Relaxed structures from a DFT study of the coherent interface of Al(111) with Ti-terminated TiN(111)

They can include metastable forms and reference structures, such as a clean host or a free molecule. Learned potentials proposed many of the starting structures, and made any amorphous part.

A slab (Al49N36Ti48), relaxed in r2SCAN with the first 24 atoms held:
133
Lattice="8.4748 4.8929 0 -8.4748 4.8929 0 0 0 29.2971" pbc="T T F"
N -2.826 1.637 22.07
N -0.001 1.637 22.07
N 2.823 1.637 22.07
N -7.064 4.084 22.07
N -4.239 4.084 22.07
N -1.414 4.084 22.07
N 1.411 4.084 22.07
N 4.236 4.084 22.07
N 7.061 4.084 22.07
N -2.826 6.53 22.07
N -0.001 6.53 22.07
N 2.823 6.53 22.07
Ti -0.001 0.006 23.293
Ti -4.239 2.453 23.293
Ti -1.414 2.453 23.293
Ti 1.411 2.453 23.293
Ti 4.236 2.453 23.293
Ti -5.651 4.899 23.293
Ti -2.826 4.899 23.293
Ti -0.001 4.899 23.293
Ti 2.823 4.899 23.293
Ti 5.648 4.899 23.293
Ti -1.414 7.346 23.293
Ti 1.411 7.346 23.293
Al 0.053 1.505 5.886
Al -1.501 4.197 5.886
Al 4.323 4.197 5.886
Al -5.706 6.398 5.886
Al -0.143 6.549 5.886
Al 2.965 6.549 5.886
Al 1.411 4.084 6.162
Al -2.712 1.703 6.396
Al -4.239 4.084 6.39
Al 7.061 4.084 6.39
Al -2.941 6.596 6.396
Al 1.411 8.845 6.396
Al -0.481 2.992 8.008
Al 3.303 2.992 8.008
Al 1.411 6.268 8.008
Al 1.411 1.019 8.661
Al -1.243 5.616 8.661
Al 4.065 5.616 8.661
Al -2.949 3.194 8.849
Al -5.654 3.411 8.849
Al -4.114 5.646 8.849
Al 6.936 5.646 8.849
Al -2.704 8.087 8.849
Al 0.001 8.304 8.849
Al 1.411 4.084 9.308
Al 0.002 0.029 11.184
Al -1.412 2.454 11.178
Al 4.234 2.454 11.178
Al -5.655 4.922 11.184
Al -2.805 4.891 11.184
Al 5.627 4.891 11.184
Al -1.396 7.331 11.184
Al 1.411 7.344 11.178
Al 4.218 7.331 11.184
Al 1.411 2.412 11.339
Al -0.037 4.92 11.339
Al 2.859 4.92 11.339
Al -2.825 1.638 13.524
Al -7.064 4.082 13.524
Al -4.239 4.084 13.524
Al 7.061 4.084 13.524
Al -2.828 6.531 13.524
Al -0.009 1.626 13.562
Al -1.427 4.083 13.562
Al 1.411 4.084 13.581
Al 4.249 4.083 13.562
Al -5.644 6.519 13.562
Al -0.007 6.543 13.562
Al 2.829 6.543 13.562
Ti 0 0.002 15.799
Ti -4.235 2.454 15.799
Ti -1.413 2.454 15.803
Ti 1.411 2.453 15.816
Ti 4.235 2.454 15.803
Ti -5.652 4.895 15.799
Ti -2.83 4.902 15.799
Ti -0.002 4.9 15.816
Ti 2.824 4.9 15.816
Ti 5.652 4.902 15.799
Ti -1.418 7.347 15.799
Ti 1.411 7.344 15.803
N -1.411 0.822 17.009
N 1.411 0.819 17.01
N -5.65 3.266 17.009
N -2.825 3.271 17.009
N -0.003 3.268 17.015
N 2.825 3.268 17.015
N 5.647 3.271 17.009
N -4.241 5.715 17.009
N -1.417 5.717 17.01
N 1.411 5.716 17.015
N 4.239 5.717 17.01
N -0.003 8.159 17.009
Ti -2.826 1.638 18.25
Ti -7.064 4.084 18.25
Ti -4.239 4.084 18.249
Ti 7.061 4.084 18.249
Ti -2.827 6.531 18.25
Ti -0.002 1.637 18.252
Ti 2.824 1.637 18.252
Ti -1.414 4.084 18.252
Ti 1.411 4.084 18.257
Ti 4.236 4.084 18.252
Ti -0.002 6.531 18.252
Ti 2.824 6.531 18.252
N -0.001 0.006 19.543
N -4.238 2.453 19.543
N -1.414 2.453 19.544
N 1.411 2.452 19.545
N 4.236 2.453 19.544
N -5.651 4.898 19.543
N -2.827 4.9 19.543
N -0.002 4.9 19.545
N 2.824 4.9 19.545
N 5.649 4.9 19.543
N -1.415 7.346 19.543
N 1.411 7.346 19.544
Ti -1.414 0.822 20.847
Ti 1.411 0.822 20.847
Ti -5.651 3.268 20.847
Ti -2.826 3.269 20.847
Ti -0.002 3.268 20.847
Ti 2.824 3.268 20.847
Ti 5.648 3.269 20.847
Ti -4.239 5.715 20.847
Ti -1.414 5.715 20.847
Ti 1.411 5.715 20.847
Ti 4.236 5.715 20.847
Ti -0.002 8.161 20.847

A slab (Al47N36Ti48), relaxed in r2SCAN with the first 24 atoms held:
131
Lattice="8.4748 4.8929 0 -8.4748 4.8929 0 0 0 29.2971" pbc="T T F"
N -2.827 1.638 22.07
N -0.002 1.638 22.07
N 2.823 1.638 22.07
N -7.065 4.084 22.07
N -4.24 4.084 22.07
N -1.415 4.084 22.07
N 1.41 4.084 22.07
N 4.235 4.084 22.07
N 7.06 4.084 22.07
N -2.827 6.53 22.07
N -0.002 6.53 22.07
N 2.823 6.53 22.07
Ti -0.002 0.007 23.293
Ti -4.24 2.453 23.293
Ti -1.415 2.453 23.293
Ti 1.41 2.453 23.293
Ti 4.235 2.453 23.293
Ti -5.652 4.899 23.293
Ti -2.827 4.899 23.293
Ti -0.002 4.899 23.293
Ti 2.823 4.899 23.293
Ti 5.648 4.899 23.293
Ti -1.415 7.346 23.293
Ti 1.41 7.346 23.293
Al -2.827 1.638 6.58
Al 0.005 1.636 6.593
Al 2.823 1.638 6.561
Al -7.062 4.091 6.593
Al -4.242 4.091 6.593
Al -1.417 4.085 6.595
Al 1.415 4.078 6.593
Al 4.23 4.078 6.593
Al 7.063 4.085 6.595
Al -2.835 6.529 6.593
Al -0.002 6.53 6.58
Al 2.823 6.527 6.595
Al 1.411 0.823 8.923
Al -2.815 3.264 8.935
Al 2.823 3.268 8.923
Al -4.241 5.715 8.923
Al -1.405 5.707 8.935
Al 1.412 5.728 8.935
Al 4.233 5.728 8.935
Al 7.05 5.707 8.935
Al -0.014 8.157 8.935
Al -5.652 3.29 8.962
Al 0.016 3.258 8.962
Al 5.629 3.258 8.962
Al -0.005 0.005 11.262
Al -1.413 2.447 11.265
Al 1.436 2.438 11.297
Al 4.21 2.438 11.297
Al -4.236 2.457 11.265
Al -5.652 4.929 11.297
Al -2.824 4.898 11.262
Al 0.003 4.901 11.265
Al 2.823 4.903 11.262
Al 5.642 4.901 11.265
Al -1.416 7.34 11.265
Al 1.406 7.35 11.265
Al -2.827 1.638 13.56
Al 0.046 1.641 13.56
Al 1.431 4.04 13.56
Al 4.214 4.04 13.56
Al -7.037 4.124 13.56
Al -4.267 4.124 13.56
Al -1.414 4.084 13.555
Al 7.06 4.084 13.555
Al -2.875 6.534 13.56
Al -0.002 6.53 13.56
Al 2.823 6.531 13.555
Ti 0.004 0.01 15.8
Ti -4.238 2.446 15.804
Ti -1.421 2.455 15.804
Ti 1.407 2.455 15.823
Ti 4.238 2.455 15.823
Ti -5.652 4.896 15.823
Ti -2.833 4.903 15.8
Ti -0.007 4.904 15.804
Ti 2.823 4.892 15.8
Ti 5.653 4.904 15.804
Ti -1.408 7.348 15.804
Ti 1.409 7.339 15.804
N -1.414 0.822 17.009
N 1.409 0.821 17.013
N -5.652 3.278 17.003
N -2.828 3.269 17.009
N 0.006 3.264 17.003
N 2.823 3.27 17.013
N 5.64 3.264 17.003
N -4.239 5.714 17.013
N -1.415 5.715 17.009
N 1.41 5.714 17.009
N 4.235 5.714 17.009
N -0.002 8.162 17.009
Ti -1.412 4.083 18.25
Ti 7.058 4.083 18.25
Ti 2.823 6.533 18.25
Ti -2.827 1.638 18.251
Ti -0.002 1.636 18.252
Ti 2.823 1.638 18.253
Ti -7.066 4.085 18.252
Ti -4.238 4.085 18.252
Ti 1.412 4.085 18.252
Ti 4.233 4.085 18.252
Ti -2.827 6.529 18.252
Ti -0.002 6.53 18.251
N -0.004 0.005 19.546
N -4.239 2.452 19.545
N -1.416 2.453 19.545
N 1.409 2.453 19.546
N 4.236 2.453 19.546
N -5.652 4.899 19.546
N -2.825 4.898 19.546
N -0.003 4.9 19.545
N 2.823 4.902 19.546
N 5.648 4.9 19.545
N -1.414 7.346 19.545
N 1.41 7.345 19.545
Ti -1.415 0.822 20.847
Ti 1.41 0.822 20.847
Ti -5.652 3.268 20.847
Ti -2.827 3.268 20.847
Ti -0.003 3.269 20.847
Ti 2.823 3.269 20.847
Ti 5.648 3.269 20.847
Ti -4.239 5.715 20.847
Ti -1.415 5.715 20.847
Ti 1.41 5.715 20.847
Ti 4.235 5.715 20.847
Ti -0.002 8.161 20.847

A slab (Al48N36Ti48), relaxed in r2SCAN with the first 24 atoms held:
132
Lattice="8.4748 4.8929 0 -8.4748 4.8929 0 0 0 29.2971" pbc="T T F"
N -1.414 0.818 22.07
N 1.411 0.818 22.07
N -5.651 3.265 22.07
N -2.826 3.265 22.07
N -0.001 3.265 22.07
N 2.824 3.265 22.07
N 5.649 3.265 22.07
N -4.238 5.711 22.07
N -1.414 5.711 22.07
N 1.411 5.711 22.07
N 4.236 5.711 22.07
N -0.001 8.157 22.07
Ti -0.001 0.003 23.293
Ti -4.238 2.449 23.293
Ti -1.414 2.449 23.293
Ti 1.411 2.449 23.293
Ti 4.236 2.449 23.293
Ti -5.651 4.895 23.293
Ti -2.826 4.895 23.293
Ti -0.001 4.895 23.293
Ti 2.824 4.895 23.293
Ti 5.649 4.895 23.293
Ti -1.414 7.342 23.293
Ti 1.411 7.342 23.293
Al -1.414 0.818 6.506
Al 1.411 0.818 6.506
Al -5.651 3.265 6.506
Al -2.826 3.265 6.506
Al -0.001 3.265 6.506
Al 2.824 3.265 6.506
Al 5.649 3.265 6.506
Al -4.238 5.711 6.506
Al -1.414 5.711 6.506
Al 1.411 5.711 6.506
Al 4.236 5.711 6.506
Al -0.001 8.157 6.506
Al -0.001 0.003 8.859
Al -4.238 2.449 8.859
Al -1.414 2.449 8.859
Al 1.411 2.449 8.859
Al 4.236 2.449 8.859
Al -5.651 4.895 8.859
Al -2.826 4.895 8.859
Al -0.001 4.895 8.859
Al 2.824 4.895 8.859
Al 5.649 4.895 8.859
Al -1.414 7.342 8.859
Al 1.411 7.342 8.859
Al -2.826 1.634 11.178
Al -0.001 1.634 11.178
Al 2.824 1.634 11.178
Al -7.063 4.08 11.178
Al -4.238 4.08 11.178
Al -1.414 4.08 11.178
Al 1.411 4.08 11.178
Al 4.236 4.08 11.178
Al 7.061 4.08 11.178
Al -2.826 6.526 11.178
Al -0.001 6.526 11.178
Al 2.824 6.526 11.178
Al -1.414 0.818 13.544
Al 1.411 0.818 13.544
Al -5.651 3.265 13.544
Al -2.826 3.265 13.544
Al -0.001 3.265 13.544
Al 2.824 3.265 13.544
Al 5.649 3.265 13.544
Al -4.238 5.711 13.544
Al -1.414 5.711 13.544
Al 1.411 5.711 13.544
Al 4.236 5.711 13.544
Al -0.001 8.157 13.544
Ti -0.001 0.003 15.811
Ti -4.238 2.449 15.811
Ti -1.414 2.449 15.811
Ti 1.411 2.449 15.811
Ti 4.236 2.449 15.811
Ti -5.651 4.895 15.811
Ti -2.826 4.895 15.811
Ti -0.001 4.895 15.811
Ti 2.824 4.895 15.811
Ti 5.649 4.895 15.811
Ti -1.414 7.342 15.811
Ti 1.411 7.342 15.811
N -2.826 1.634 17.008
N -0.001 1.634 17.008
N 2.824 1.634 17.008
N -7.063 4.08 17.008
N -4.238 4.08 17.008
N -1.414 4.08 17.008
N 1.411 4.08 17.008
N 4.236 4.08 17.008
N 7.061 4.08 17.008
N -2.826 6.526 17.008
N -0.001 6.526 17.008
N 2.824 6.526 17.008
Ti -1.414 0.818 18.252
Ti 1.411 0.818 18.252
Ti -5.651 3.265 18.252
Ti -2.826 3.265 18.252
Ti -0.001 3.265 18.252
Ti 2.824 3.265 18.252
Ti 5.649 3.265 18.252
Ti -4.238 5.711 18.252
Ti -1.414 5.711 18.252
Ti 1.411 5.711 18.252
Ti 4.236 5.711 18.252
Ti -0.001 8.157 18.252
N -0.001 0.003 19.547
N -4.238 2.449 19.547
N -1.414 2.449 19.547
N 1.411 2.449 19.547
N 4.236 2.449 19.547
N -5.651 4.895 19.547
N -2.826 4.895 19.547
N -0.001 4.895 19.547
N 2.824 4.895 19.547
N 5.649 4.895 19.547
N -1.414 7.342 19.547
N 1.411 7.342 19.547
Ti -2.826 1.634 20.847
Ti -0.001 1.634 20.847
Ti 2.824 1.634 20.847
Ti -7.063 4.08 20.847
Ti -4.238 4.08 20.847
Ti -1.414 4.08 20.847
Ti 1.411 4.08 20.847
Ti 4.236 4.08 20.847
Ti 7.061 4.08 20.847
Ti -2.826 6.526 20.847
Ti -0.001 6.526 20.847
Ti 2.824 6.526 20.847

A slab (Al48N36Ti48), relaxed in r2SCAN with the first 24 atoms held:
132
Lattice="8.4748 4.8929 0 -8.4748 4.8929 0 0 0 29.2971" pbc="T T F"
N -2.826 1.634 22.07
N -0.001 1.634 22.07
N 2.824 1.634 22.07
N -7.063 4.081 22.07
N -4.238 4.081 22.07
N -1.413 4.081 22.07
N 1.411 4.081 22.07
N 4.236 4.081 22.07
N 7.061 4.081 22.07
N -2.826 6.527 22.07
N -0.001 6.527 22.07
N 2.824 6.527 22.07
Ti -0.001 0.003 23.293
Ti -4.238 2.45 23.293
Ti -1.413 2.45 23.293
Ti 1.411 2.45 23.293
Ti 4.236 2.45 23.293
Ti -5.651 4.896 23.293
Ti -2.826 4.896 23.293
Ti -0.001 4.896 23.293
Ti 2.824 4.896 23.293
Ti 5.649 4.896 23.293
Ti -1.413 7.343 23.293
Ti 1.411 7.343 23.293
Al -2.826 1.634 6.509
Al -0.001 1.634 6.509
Al 2.824 1.634 6.509
Al -7.063 4.081 6.509
Al -4.238 4.081 6.509
Al -1.413 4.081 6.509
Al 1.411 4.081 6.509
Al 4.236 4.081 6.509
Al 7.061 4.081 6.509
Al -2.826 6.527 6.509
Al -0.001 6.527 6.509
Al 2.824 6.527 6.509
Al -1.413 0.819 8.877
Al 1.411 0.819 8.877
Al -5.651 3.265 8.877
Al -2.826 3.265 8.877
Al -0.001 3.265 8.877
Al 2.824 3.265 8.877
Al 5.649 3.265 8.877
Al -4.238 5.712 8.877
Al -1.413 5.712 8.877
Al 1.411 5.712 8.877
Al 4.236 5.712 8.877
Al -0.001 8.158 8.877
Al -0.001 0.003 11.234
Al -4.238 2.45 11.234
Al -1.413 2.45 11.234
Al 1.411 2.45 11.234
Al 4.236 2.45 11.234
Al -5.651 4.896 11.234
Al -2.826 4.896 11.234
Al -0.001 4.896 11.234
Al 2.824 4.896 11.234
Al 5.649 4.896 11.234
Al -1.413 7.343 11.234
Al 1.411 7.343 11.234
Al -2.826 1.634 13.552
Al -0.001 1.634 13.552
Al 2.824 1.634 13.552
Al -7.063 4.081 13.552
Al -4.238 4.081 13.552
Al -1.413 4.081 13.552
Al 1.411 4.081 13.552
Al 4.236 4.081 13.552
Al 7.061 4.081 13.552
Al -2.826 6.527 13.552
Al -0.001 6.527 13.552
Al 2.824 6.527 13.552
Ti -0.001 0.003 15.807
Ti -4.238 2.45 15.807
Ti -1.413 2.45 15.807
Ti 1.411 2.45 15.807
Ti 4.236 2.45 15.807
Ti -5.651 4.896 15.807
Ti -2.826 4.896 15.807
Ti -0.001 4.896 15.807
Ti 2.824 4.896 15.807
Ti 5.649 4.896 15.807
Ti -1.413 7.343 15.807
Ti 1.411 7.343 15.807
N -1.413 0.819 17.011
N 1.411 0.819 17.011
N -5.651 3.265 17.011
N -2.826 3.265 17.011
N -0.001 3.265 17.011
N 2.824 3.265 17.011
N 5.649 3.265 17.011
N -4.238 5.712 17.011
N -1.413 5.712 17.011
N 1.411 5.712 17.011
N 4.236 5.712 17.011
N -0.001 8.158 17.011
Ti -2.826 1.634 18.253
Ti -0.001 1.634 18.253
Ti 2.824 1.634 18.253
Ti -7.063 4.081 18.253
Ti -4.238 4.081 18.253
Ti -1.413 4.081 18.253
Ti 1.411 4.081 18.253
Ti 4.236 4.081 18.253
Ti 7.061 4.081 18.253
Ti -2.826 6.527 18.253
Ti -0.001 6.527 18.253
Ti 2.824 6.527 18.253
N -0.001 0.003 19.545
N -4.238 2.45 19.545
N -1.413 2.45 19.545
N 1.411 2.45 19.545
N 4.236 2.45 19.545
N -5.651 4.896 19.545
N -2.826 4.896 19.545
N -0.001 4.896 19.545
N 2.824 4.896 19.545
N 5.649 4.896 19.545
N -1.413 7.343 19.545
N 1.411 7.343 19.545
Ti -1.413 0.819 20.848
Ti 1.411 0.819 20.848
Ti -5.651 3.265 20.848
Ti -2.826 3.265 20.848
Ti -0.001 3.265 20.848
Ti 2.824 3.265 20.848
Ti 5.649 3.265 20.848
Ti -4.238 5.712 20.848
Ti -1.413 5.712 20.848
Ti 1.411 5.712 20.848
Ti 4.236 5.712 20.848
Ti -0.001 8.158 20.848

A periodic cell (Al72N36Ti48), relaxed in r2SCAN with the first 36 atoms held:
156
Lattice="8.4748 4.8929 0 -8.4748 4.8929 0 1.4125 -0.8155 23.5878" pbc="T T T"
Al 0.006 -0.002 1.113
Al -4.231 2.445 1.113
Al -1.406 2.445 1.113
Al 1.418 2.445 1.113
Al 4.243 2.445 1.113
Al -5.644 4.891 1.113
Al -2.819 4.891 1.113
Al 0.006 4.891 1.113
Al 2.831 4.891 1.113
Al 5.656 4.891 1.113
Al -1.406 7.337 1.113
Al 1.418 7.337 1.113
N -1.406 0.814 21.234
N 1.418 0.814 21.234
N -5.644 3.26 21.234
N -2.819 3.26 21.234
N 0.006 3.26 21.234
N 2.831 3.26 21.234
N 5.656 3.26 21.234
N -4.231 5.706 21.234
N -1.406 5.706 21.234
N 1.418 5.706 21.234
N 4.243 5.706 21.234
N 0.006 8.153 21.234
Ti 0.006 -0.002 22.436
Ti -4.231 2.445 22.436
Ti -1.406 2.445 22.436
Ti 1.418 2.445 22.436
Ti 4.243 2.445 22.436
Ti -5.644 4.891 22.436
Ti -2.819 4.891 22.436
Ti 0.006 4.891 22.436
Ti 2.831 4.891 22.436
Ti 5.656 4.891 22.436
Ti -1.406 7.337 22.436
Ti 1.418 7.337 22.436
Al -2.819 1.629 3.452
Al 0.006 1.629 3.452
Al 2.831 1.629 3.452
Al -7.056 4.076 3.452
Al -4.231 4.076 3.452
Al -1.406 4.076 3.452
Al 1.418 4.076 3.452
Al 4.243 4.076 3.452
Al 7.068 4.076 3.452
Al -2.819 6.522 3.452
Al 0.006 6.522 3.452
Al 2.831 6.522 3.452
Al -1.406 0.814 5.742
Al 1.418 0.814 5.742
Al -5.644 3.26 5.742
Al -2.819 3.26 5.742
Al 0.006 3.26 5.742
Al 2.831 3.26 5.742
Al 5.656 3.26 5.742
Al -4.231 5.706 5.742
Al -1.406 5.706 5.742
Al 1.418 5.706 5.742
Al 4.243 5.706 5.742
Al 0.006 8.153 5.742
Al 0.006 -0.002 8.059
Al -4.231 2.445 8.059
Al -1.406 2.445 8.059
Al 1.418 2.445 8.059
Al 4.243 2.445 8.059
Al -5.644 4.891 8.059
Al -2.819 4.891 8.059
Al 0.006 4.891 8.059
Al 2.831 4.891 8.059
Al 5.656 4.891 8.059
Al -1.406 7.337 8.059
Al 1.418 7.337 8.059
Al -2.819 1.629 10.349
Al 0.006 1.629 10.349
Al 2.831 1.629 10.349
Al -7.056 4.076 10.349
Al -4.231 4.076 10.349
Al -1.406 4.076 10.349
Al 1.418 4.076 10.349
Al 4.243 4.076 10.349
Al 7.068 4.076 10.349
Al -2.819 6.522 10.349
Al 0.006 6.522 10.349
Al 2.831 6.522 10.349
Al -1.406 0.814 12.688
Al 1.418 0.814 12.688
Al -5.644 3.26 12.688
Al -2.819 3.26 12.688
Al 0.006 3.26 12.688
Al 2.831 3.26 12.688
Al 5.656 3.26 12.688
Al -4.231 5.706 12.688
Al -1.406 5.706 12.688
Al 1.418 5.706 12.688
Al 4.243 5.706 12.688
Al 0.006 8.153 12.688
Ti 0.006 -0.002 14.953
Ti -4.231 2.445 14.953
Ti -1.406 2.445 14.953
Ti 1.418 2.445 14.953
Ti 4.243 2.445 14.953
Ti -5.644 4.891 14.953
Ti -2.819 4.891 14.953
Ti 0.006 4.891 14.953
Ti 2.831 4.891 14.953
Ti 5.656 4.891 14.953
Ti -1.406 7.337 14.953
Ti 1.418 7.337 14.953
N -2.819 1.629 16.155
N 0.006 1.629 16.155
N 2.831 1.629 16.155
N -7.056 4.076 16.155
N -4.231 4.076 16.155
N -1.406 4.076 16.155
N 1.418 4.076 16.155
N 4.243 4.076 16.155
N 7.068 4.076 16.155
N -2.819 6.522 16.155
N 0.006 6.522 16.155
N 2.831 6.522 16.155
Ti -1.406 0.814 17.399
Ti 1.418 0.814 17.399
Ti -5.644 3.26 17.399
Ti -2.819 3.26 17.399
Ti 0.006 3.26 17.399
Ti 2.831 3.26 17.399
Ti 5.656 3.26 17.399
Ti -4.231 5.706 17.399
Ti -1.406 5.706 17.399
Ti 1.418 5.706 17.399
Ti 4.243 5.706 17.399
Ti 0.006 8.153 17.399
N 0.006 -0.002 18.695
N -4.231 2.445 18.695
N -1.406 2.445 18.695
N 1.418 2.445 18.695
N 4.243 2.445 18.695
N -5.644 4.891 18.695
N -2.819 4.891 18.695
N 0.006 4.891 18.695
N 2.831 4.891 18.695
N 5.656 4.891 18.695
N -1.406 7.337 18.695
N 1.418 7.337 18.695
Ti -2.819 1.629 19.99
Ti 0.006 1.629 19.99
Ti 2.831 1.629 19.99
Ti -7.056 4.076 19.99
Ti -4.231 4.076 19.99
Ti -1.406 4.076 19.99
Ti 1.418 4.076 19.99
Ti 4.243 4.076 19.99
Ti 7.068 4.076 19.99
Ti -2.819 6.522 19.99
Ti 0.006 6.522 19.99
Ti 2.831 6.522 19.99

A periodic cell (Al71N36Ti48), relaxed in r2SCAN with the first 36 atoms held:
155
Lattice="8.4748 4.8929 0 -8.4748 4.8929 0 1.4125 -0.8155 23.5878" pbc="T T T"
Al 0.005 -0.001 1.113
Al -4.232 2.445 1.113
Al -1.408 2.445 1.113
Al 1.417 2.445 1.113
Al 4.242 2.445 1.113
Al -5.645 4.891 1.113
Al -2.82 4.891 1.113
Al 0.005 4.891 1.113
Al 2.83 4.891 1.113
Al 5.655 4.891 1.113
Al -1.408 7.338 1.113
Al 1.417 7.338 1.113
N -1.408 0.814 21.234
N 1.417 0.814 21.234
N -5.645 3.26 21.234
N -2.82 3.26 21.234
N 0.005 3.26 21.234
N 2.83 3.26 21.234
N 5.655 3.26 21.234
N -4.232 5.707 21.234
N -1.408 5.707 21.234
N 1.417 5.707 21.234
N 4.242 5.707 21.234
N 0.005 8.153 21.234
Ti 0.005 -0.001 22.436
Ti -4.232 2.445 22.436
Ti -1.408 2.445 22.436
Ti 1.417 2.445 22.436
Ti 4.242 2.445 22.436
Ti -5.645 4.891 22.436
Ti -2.82 4.891 22.436
Ti 0.005 4.891 22.436
Ti 2.83 4.891 22.436
Ti 5.655 4.891 22.436
Ti -1.408 7.338 22.436
Ti 1.417 7.338 22.436
Al -2.818 1.629 3.456
Al 0.004 1.624 3.46
Al 2.83 1.624 3.46
Al -7.057 4.076 3.458
Al -4.237 4.079 3.46
Al -1.408 4.076 3.46
Al 1.417 4.079 3.456
Al 4.242 4.076 3.46
Al 7.071 4.079 3.46
Al -2.822 6.521 3.456
Al 0.01 6.524 3.46
Al 2.825 6.524 3.46
Al -2.816 3.255 5.741
Al 0.008 3.267 5.741
Al 2.827 3.266 5.741
Al 5.651 3.255 5.741
Al -1.414 5.706 5.741
Al 4.249 5.706 5.741
Al -1.399 0.809 5.758
Al 1.418 0.816 5.751
Al -5.642 3.259 5.75
Al -4.241 5.702 5.758
Al 1.418 5.717 5.758
Al 0.004 8.152 5.751
Al 0.027 -0.014 8.102
Al -4.234 2.446 8.067
Al -1.401 2.446 8.063
Al 1.418 2.441 8.067
Al 4.238 2.446 8.063
Al -5.664 4.879 8.102
Al -2.82 4.885 8.063
Al 0.002 4.894 8.063
Al 2.835 4.895 8.063
Al 5.657 4.886 8.063
Al -1.404 7.339 8.067
Al 1.419 7.361 8.102
Al 1.419 4.09 10.35
Al -2.831 6.514 10.35
Al -2.805 1.621 10.35
Al 0.032 1.595 10.358
Al 2.806 1.595 10.358
Al -4.272 4.069 10.358
Al -1.406 4.075 10.354
Al 4.244 4.075 10.354
Al 7.111 4.069 10.358
Al 0.023 6.56 10.358
Al 2.816 6.56 10.358
Al -1.399 0.809 12.685
Al 1.419 0.83 12.674
Al -5.627 3.25 12.674
Al -2.81 3.256 12.686
Al 0.005 3.267 12.685
Al 2.834 3.267 12.685
Al 5.649 3.257 12.685
Al -4.236 5.702 12.684
Al -1.411 5.7 12.685
Al 1.42 5.713 12.684
Al 4.251 5.7 12.686
Al -0.008 8.144 12.674
Ti 0.008 -0.003 14.947
Ti -4.231 2.444 14.948
Ti -1.404 2.443 14.949
Ti 1.419 2.443 14.947
Ti 4.243 2.443 14.949
Ti -5.645 4.89 14.947
Ti -2.819 4.89 14.949
Ti 0.007 4.892 14.949
Ti 2.832 4.891 14.949
Ti 5.659 4.889 14.949
Ti -1.405 7.338 14.947
Ti 1.419 7.339 14.947
N -2.818 1.629 16.15
N -4.232 4.075 16.15
N -1.406 4.075 16.15
N 1.419 4.076 16.15
N 4.244 4.075 16.15
N -2.819 6.521 16.15
N 2.831 6.523 16.15
N 0.007 1.628 16.151
N 2.83 1.627 16.15
N -7.056 4.075 16.151
N 7.07 4.075 16.151
N 0.007 6.523 16.15
Ti -1.407 0.814 17.395
Ti 1.418 0.813 17.395
Ti -5.644 3.26 17.395
Ti -2.818 3.26 17.395
Ti 0.005 3.261 17.395
Ti 2.831 3.26 17.395
Ti 5.655 3.26 17.395
Ti -4.232 5.706 17.395
Ti -1.407 5.706 17.395
Ti 1.419 5.707 17.395
Ti 4.243 5.706 17.395
Ti 0.006 8.153 17.395
N 0.006 -0.002 18.692
N -4.232 2.444 18.692
N -1.407 2.445 18.692
N 1.418 2.444 18.692
N 4.243 2.444 18.692
N -5.644 4.891 18.692
N -2.82 4.891 18.692
N 0.006 4.891 18.692
N 2.83 4.891 18.692
N 5.655 4.891 18.692
N -1.407 7.338 18.692
N 1.418 7.338 18.692
Ti -2.82 1.629 19.989
Ti 0.005 1.629 19.989
Ti 2.831 1.629 19.989
Ti -7.057 4.076 19.989
Ti -4.232 4.076 19.989
Ti -1.407 4.075 19.989
Ti 1.418 4.075 19.989
Ti 4.243 4.076 19.989
Ti 7.068 4.076 19.989
Ti -2.819 6.522 19.989
Ti 0.005 6.522 19.989
Ti 2.83 6.522 19.989
